Relaxed structures from a DFT study of an O vacancy near the interface of amorphous HfO2 on amorphous In3GaZn2O8

They can include metastable forms and reference structures, such as a clean host or a free molecule. Learned potentials proposed many of the starting structures, and made any amorphous part.

A periodic cell (Ga20Hf80In60O319Zn40, charge +2), relaxed in HSE06:
519
Lattice="11 11 0 -11 11 0 0 0 26.6804" pbc="T T T"
O 4.35 5.777 0.32
In 1.714 9.241 0.286
O 4.331 16.786 0.33
In 1.724 20.246 0.257
O -5.933 11.017 0.518
O 5.043 11.037 0.549
Ga 0.828 4.079 0.742
O -7.522 8.29 0.718
O 3.478 8.286 0.723
Ga 0.826 15.075 0.769
In -1.355 1.824 0.945
O -0.495 5.394 0.917
O -0.491 16.397 0.916
In -1.361 12.819 0.965
O 0.404 7.784 1.132
Zn -5.914 12.877 1.095
Zn 5.054 12.902 1.103
O 0.416 18.783 1.111
O -3.972 5.311 1.429
Zn -4.095 7.396 1.427
Zn 6.903 7.403 1.424
O -3.978 16.31 1.427
O -3.566 9.673 1.481
O 7.435 9.667 1.465
O -2.142 7.36 1.582
O -2.141 18.355 1.569
In -1.379 9.398 1.807
In -1.389 20.404 1.782
O 0.607 2.587 1.905
O 1.942 5.07 1.948
O 0.706 10.203 1.932
In -9.089 11.941 1.908
In 1.892 11.936 1.949
O 0.595 13.588 1.924
O 0.697 21.218 1.883
In -6.144 9.52 1.956
In 4.839 9.517 1.964
O 1.934 16.06 1.99
In 3.663 6.524 2.096
In 3.653 17.53 2.111
In -2.104 5.271 2.347
Zn -3.782 11.406 2.316
Zn 7.207 11.419 2.269
In -2.11 16.271 2.336
Ga 0.733 6.455 2.41
O -7.428 13.144 2.416
O 3.545 13.16 2.426
Zn -5.065 15.128 2.444
Zn 5.935 15.139 2.448
Ga 0.729 17.463 2.4
O -1.76 11.411 2.498
O 9.23 11.416 2.476
O -4.551 13.283 2.511
O 6.426 13.285 2.518
O -1.83 3.207 2.753
O -5.626 7.628 2.763
O 5.377 7.626 2.765
O -1.83 14.216 2.779
O -7.888 10.411 2.91
O 3.106 10.405 2.957
Zn 3.015 3.812 3.224
O 2.126 7.342 3.278
Zn 3.015 14.818 3.288
O 2.108 18.365 3.271
O 4.599 5.033 3.445
O 4.596 16.039 3.449
O 5.767 10.7 3.544
O -5.236 10.707 3.559
O -0.515 5.975 3.66
In 1.548 9.228 3.743
O -0.504 16.951 3.654
In 1.522 20.264 3.678
Zn -6.8 11.845 3.843
Zn 4.229 11.867 3.815
O -0.728 9.103 3.913
O -0.755 20.09 3.871
In -0.008 3.315 3.987
Zn -3.226 13.424 3.961
Zn 7.77 13.432 3.952
In -0.013 14.393 4.001
O -3.121 5.623 4.233
O -3.105 16.626 4.235
O 0.647 1.25 4.306
O 0.631 12.319 4.335
In -1.053 11.117 4.542
In 9.918 11.106 4.512
In -1.779 18.383 4.645
O 1.838 3.961 4.711
In -5.252 6.582 4.659
In 5.758 6.568 4.657
In -1.777 7.389 4.662
O 1.845 14.959 4.794
O -3.735 8.089 4.879
O 7.263 8.082 4.887
O 7.985 11.668 4.93
O -2.987 11.666 4.952
In -4.381 9.931 5.326
In 6.611 9.922 5.31
O -7.552 12.302 5.508
O 3.46 12.348 5.466
O -1.245 3.605 5.614
O 3.841 6.866 5.731
O -9.174 9.325 5.734
O -3.918 14.078 5.672
O 7.025 14.088 5.658
O -1.196 14.709 5.663
O 3.803 17.906 5.67
Ga -2.938 4.639 5.827
O 1.845 9.161 5.812
Ga -2.911 15.651 5.845
In 2.604 5.199 6.168
In -9.496 12.051 6.245
In 2.578 16.271 6.222
O -6.274 9.696 6.325
O 4.72 9.695 6.34
In 1.515 12.238 6.252
O -4.692 16.482 6.336
O -4.707 5.506 6.351
Ga -7.674 8.472 6.501
O 10.601 10.991 6.525
O -1.11 18.892 6.533
O -1.138 7.928 6.552
Ga 3.374 8.415 6.583
O -0.32 11.028 6.566
Ga 4.241 11.416 6.846
Zn -5.506 14.55 6.782
Ga -6.76 11.391 6.909
In 7.592 12.422 6.909
Zn 5.478 14.594 6.852
Zn 0.285 9.162 6.981
In -3.369 12.409 6.95
Zn 0.295 20.144 6.964
O -3.556 10.344 7.207
O 7.402 10.361 7.197
O 0.956 5.459 7.348
O 3.838 4.186 7.433
O -2.199 5.276 7.417
O -5.43 12.544 7.386
O 5.539 12.567 7.403
O 3.811 15.256 7.492
O -2.242 16.304 7.485
O 1.001 16.499 7.496
In -0.47 3.904 7.622
In -0.456 14.974 7.684
O 2.718 11.325 7.842
O 0.802 2.19 7.9
Ga -1.887 7.009 7.906
O -8.278 11.254 7.917
Ga -1.861 18.042 7.927
O 0.831 13.272 7.955
O -1.982 2.268 8.087
O -1.925 13.288 8.08
Zn -4.651 6.032 8.17
Zn -4.551 16.958 8.166
O 2.787 19.09 8.227
O 2.956 8.065 8.405
In 10.263 11.538 8.56
In -0.698 11.551 8.596
O -3.474 7.515 8.743
O 7.498 7.56 8.712
O -4.647 15.043 8.791
O 6.317 15.05 8.81
Zn 1.343 6.569 8.872
O 0.54 9.696 8.912
O 0.445 20.739 8.856
Zn 1.469 17.708 8.98
In -3.948 9.617 9.079
In 6.978 9.749 9.099
O -0.621 6.981 9.247
Zn -8.896 12.877 9.336
O -0.612 17.991 9.282
In 2.667 9.941 9.433
Zn -5.565 12.25 9.392
Zn 5.37 12.345 9.407
Zn 2.06 13.05 9.427
In -8.396 9.741 9.523
In -6.653 15.341 9.48
In 4.29 15.476 9.526
O -5.965 10.33 9.568
O 4.931 10.401 9.608
In -3.012 3.309 9.742
O -1.93 10.007 9.726
O 7.23 12.125 9.74
O -3.701 12.231 9.739
O -0.998 4.202 9.759
O -5.732 6.397 9.846
O 8.993 9.984 9.757
In -2.977 14.314 9.768
O -0.977 15.196 9.819
O -7.019 13.361 9.858
O 3.952 13.482 9.913
O 2.631 5.451 9.972
O 5.305 6.308 10.003
Ga -0.481 8.731 10.248
O 2.649 16.645 10.261
Ga -0.501 19.784 10.257
O -0.631 1.142 10.521
O -0.616 12.197 10.547
In 3.555 7.249 10.574
O 1.32 7.67 10.736
O -8.706 11.385 10.743
O 2.296 11.498 10.732
O 1.302 19.027 10.712
Ga -1.207 5.863 10.762
Ga -1.187 16.87 10.768
In -3.883 18.092 10.836
In -3.988 7.025 10.999
O 1.582 2.878 11.104
O -3 16.278 11.139
O -2.993 5.237 11.176
O -4.316 9.045 11.16
O 6.5 8.987 11.16
O 1.592 13.969 11.23
In 3.784 18.145 11.172
O -1.808 7.624 11.312
In 8.494 11.527 11.277
In -2.505 11.55 11.268
O -1.819 18.652 11.317
In -0.438 2.986 11.545
O -7.417 9.114 11.536
O 3.454 9.102 11.497
Ga -5.815 10.076 11.529
Ga 5.06 10.095 11.577
In -0.45 14.016 11.662
O -2.544 2.657 11.751
Zn -10.266 11.373 11.847
Zn 0.742 11.36 11.842
O -2.556 13.717 11.835
In 2.011 4.741 11.875
In -7.437 12.812 11.893
O -0.056 9.585 12.022
In 3.537 12.928 11.95
O -0.112 5.165 12.127
O -7.04 14.873 12.132
In 2.008 15.787 12.124
O -0.218 20.68 12.096
O -5.533 11.829 12.202
O 5.377 11.86 12.241
O 4.006 15.053 12.159
O -0.144 16.232 12.184
O -5.569 6.719 12.569
O 3.257 6.425 12.728
In 1.526 8.255 12.699
In 1.313 19.327 12.787
Zn -2.989 4.176 12.906
Zn -3.119 15.278 12.904
O 7.981 10.596 13.025
In -1.748 8.739 13.076
O -2.84 10.646 13.054
In -1.888 19.763 13.084
O -0.171 1.537 13.158
O -0.181 12.466 13.17
O 2.596 17.603 13.156
Ga 4.968 16.075 13.297
Ga 4.47 5.08 13.373
O -8.372 11.973 13.562
O 2.594 11.981 13.573
O -5.764 9.827 13.664
O 5.152 9.856 13.662
O -4.804 15.575 13.746
O -0.125 7.412 13.76
O 6.368 15.05 13.831
O 1.333 3.986 13.888
O -3.331 18.547 13.924
O -0.328 18.503 13.868
Zn -5.064 8.034 13.985
O 1.192 14.924 13.97
O -3.191 7.733 14.075
Zn 6.016 8.269 14.195
Hf -4.608 11.392 14.201
Hf 6.328 11.461 14.215
Hf -0.017 5.519 14.346
Zn -7.587 10.349 14.337
O -1.816 4.577 14.389
Zn 3.319 10.36 14.373
O -1.863 15.588 14.402
Hf -0.068 16.583 14.372
Hf 1.243 2.077 14.638
O 2.394 8.599 14.556
O -8.766 8.78 14.648
Zn -1.208 11.671 14.7
Hf 1.173 13.03 14.693
Zn 9.83 11.791 14.756
O -5.72 12.974 15.021
O 4.303 16.305 15.025
O 5.174 12.924 15.135
O 4.171 5.303 15.191
O 8.068 11.567 15.343
O 0.5 10.886 15.396
O -10.486 10.998 15.4
O -2.92 11.438 15.405
Hf 3.137 18.016 15.352
Zn -2.758 17.685 15.55
O -0.485 2.525 15.641
Zn -2.733 6.721 15.585
Hf 3.19 7.074 15.631
O -6.085 7.983 15.659
O -0.568 13.401 15.665
Hf -5.166 14.953 15.733
O 1.467 5.994 15.793
O 4.989 7.997 15.752
Hf 5.785 14.911 15.812
O 1.467 16.942 15.79
O -1.012 5.944 16.217
O -5.154 10.789 16.157
O 5.882 10.755 16.164
O -8.502 13.429 16.199
O -1.012 16.954 16.233
O 3.103 10.656 16.313
O -7.859 10.757 16.282
O 2.44 13.32 16.251
O -3.508 13.838 16.334
Hf -1.761 3.874 16.433
O -4.074 5.47 16.392
O 7.458 13.842 16.416
Hf -1.73 14.858 16.429
O -4.091 16.499 16.416
Hf -9.602 9.77 16.663
Hf 1.313 9.775 16.796
Hf -6.626 12.267 16.803
Hf 4.308 12.187 16.88
O 7.677 8.001 17.01
O -3.349 7.96 17.067
Hf -5.187 8.955 17.195
O 2.503 18.837 17.247
Hf 5.857 8.993 17.307
Hf -3.201 11.947 17.317
Hf 7.778 11.953 17.309
O -6.274 14.413 17.31
O 2.532 7.907 17.367
O -0.203 8.284 17.408
O 4.593 14.401 17.359
O -0.178 19.31 17.363
O 0.13 4.154 17.59
Hf 0.564 6.361 17.631
O 9.461 10.718 17.636
O 0.154 15.127 17.573
Hf 0.659 17.43 17.63
O -1.503 10.714 17.688
Hf 2.02 3.338 17.893
Hf 2.03 14.324 17.916
O -1.746 2.117 18.205
O -2.349 4.702 18.205
O -1.76 13.117 18.241
O -2.36 15.678 18.192
O -5.045 12.292 18.298
O 5.937 12.295 18.314
Hf -1.922 19.83 18.321
Hf -3.921 6.05 18.359
O -5.675 7.41 18.427
Hf -1.966 8.84 18.37
Hf -3.91 17.035 18.376
O 5.334 7.437 18.483
O -6.489 9.904 18.524
O -3.77 10.056 18.505
O -9.699 10.705 18.456
O 1.269 10.722 18.525
O 4.509 9.963 18.567
O 7.237 10.063 18.561
O -7.62 12.927 18.648
O 2.163 5.219 18.671
O 3.349 12.877 18.699
O 2.183 16.199 18.703
O 0.904 2.164 19.095
O 0.887 13.18 19.148
Hf -0.503 0.592 19.206
Hf -0.539 11.614 19.276
O -5.015 15.831 19.343
O 5.989 15.808 19.313
Hf -0.949 3.707 19.437
Hf -7.361 8.168 19.406
Hf -5.742 14.011 19.441
Hf -0.939 14.724 19.43
O -0.315 5.914 19.512
O -2.653 7.217 19.511
Hf 3.64 8.207 19.472
Hf 5.227 14.012 19.462
O -0.303 16.905 19.486
O -2.631 18.229 19.481
O 1.527 18.751 19.745
O 1.535 7.779 19.825
O -0.984 9.526 20.019
Hf -5.098 10.713 20.029
O -0.956 20.532 19.968
Hf 5.907 10.768 20.081
Hf -8.487 11.706 20.067
Hf 2.484 11.73 20.155
O 6.815 13.428 20.513
O -4.162 13.453 20.501
Hf 1.542 5.824 20.636
O 3.647 6.564 20.645
Hf 1.539 16.813 20.633
O -1.157 1.967 20.676
O -2.292 4.517 20.726
O -8.272 9.748 20.734
O -6.475 12.057 20.704
O -1.193 13.002 20.713
O -2.303 15.548 20.699
O 3.642 17.576 20.654
O 2.714 9.776 20.792
O 4.503 12.08 20.761
O -5.923 9.045 20.904
O 5.069 9.085 20.941
O 0.496 4.02 21.013
O -10.348 11.222 20.977
O 0.613 11.236 21.038
O 0.464 15.041 21.05
O -6.688 14.702 21.144
Hf -1.685 17.372 21.137
Hf -1.699 6.359 21.16
Hf 0.702 9.113 21.234
O 4.302 14.714 21.16
Hf 0.723 20.108 21.183
O -3.669 10.643 21.377
O 7.328 10.674 21.422
O -8.685 12.949 21.698
O 2.281 12.979 21.76
O 0.108 6.995 21.894
O 0.121 18.015 21.865
Hf -3.487 14.5 21.987
Hf 7.48 14.497 21.998
Hf 0.334 2.168 22.061
O -2.951 7.626 22.112
Hf 0.286 13.196 22.114
O -2.953 18.621 22.094
Hf 4.407 5.504 22.232
Hf 4.397 16.519 22.242
O -4.586 5.222 22.393
O -4.576 16.214 22.393
O 2.268 5.661 22.528
O 2.263 16.662 22.53
Hf -7.087 9.16 22.602
Hf 3.9 9.175 22.645
Hf -6.832 13.167 22.647
Hf -2.788 9.54 22.679
Hf 8.218 9.531 22.677
Hf 4.146 13.184 22.687
O -0.773 9.41 22.82
O 1.975 19.588 22.814
O -0.767 20.423 22.783
O 1.965 8.584 22.851
O -2.14 5.373 23.076
O -6.778 11.057 23.112
O 4.194 11.074 23.149
O -2.121 16.371 23.062
O -4.786 13.372 23.242
O -2.116 2.629 23.27
O -6.192 7.392 23.27
O 4.792 7.389 23.274
O 6.189 13.378 23.267
O -2.073 13.634 23.273
O 4.047 4.061 23.631
O 4.034 15.077 23.647
O 0.605 0.695 23.703
O 0.584 11.707 23.741
O 0.423 3.263 23.801
Hf -3.731 6.6 23.811
Hf 1.354 6.875 23.832
O 0.438 14.285 23.843
Hf -3.716 17.584 23.8
Hf 1.361 17.891 23.822
O 7.3 8.641 24.273
O -3.717 8.661 24.275
O -2.372 10.928 24.253
O 8.624 10.917 24.256
Hf -1.282 4.224 24.549
O -7.784 12.842 24.55
O 3.215 12.858 24.599
Hf -1.28 15.244 24.567
Hf -0.483 10.261 24.712
Hf -3.451 12.713 24.669
Hf 7.539 12.709 24.675
Hf -0.472 21.265 24.68
O -7.235 9.222 24.843
O -0.061 5.918 24.913
O 3.768 9.223 24.861
O -4.852 11.214 24.935
O -0.051 16.936 24.907
O -5.237 5.823 25.009
O 5.772 5.819 24.997
O 2.818 6.315 25.046
O 6.142 11.201 24.952
O 2.819 17.331 25.04
Hf 1.176 1.918 25.243
O 0.604 19.528 25.233
O 0.593 8.514 25.257
Hf -6.859 11.137 25.258
Hf 4.132 11.142 25.291
Hf 1.168 12.92 25.278
O -2.959 3.514 25.483
O -2.576 6.257 25.483
O -2.969 14.522 25.469
O -2.558 17.23 25.474
Hf 3.851 4.344 25.6
Hf -6.501 7.409 25.598
Hf 4.503 7.4 25.588
Hf 3.842 15.351 25.616
Hf -3.703 9.912 26.09
Hf 7.309 9.897 26.073
O -0.138 0.585 26.18
O -0.401 3.13 26.198
O -1.699 9.163 26.227
O -0.142 11.577 26.219
O -0.415 14.129 26.219
O -1.686 20.156 26.213
O 2.163 3.521 26.271
Zn -4.238 4.693 26.305
O 2.156 14.533 26.295
Zn -4.247 15.689 26.306
Hf -0.968 7.12 26.369
O -5.734 14.192 26.398
O 5.268 14.205 26.404
Hf -0.96 18.122 26.361
O -8.609 11.303 26.496
O 2.38 11.294 26.523
O -4.95 8.316 26.569
O 6.049 8.313 26.558
O -3.042 11.977 26.629
O 7.959 11.97 26.631
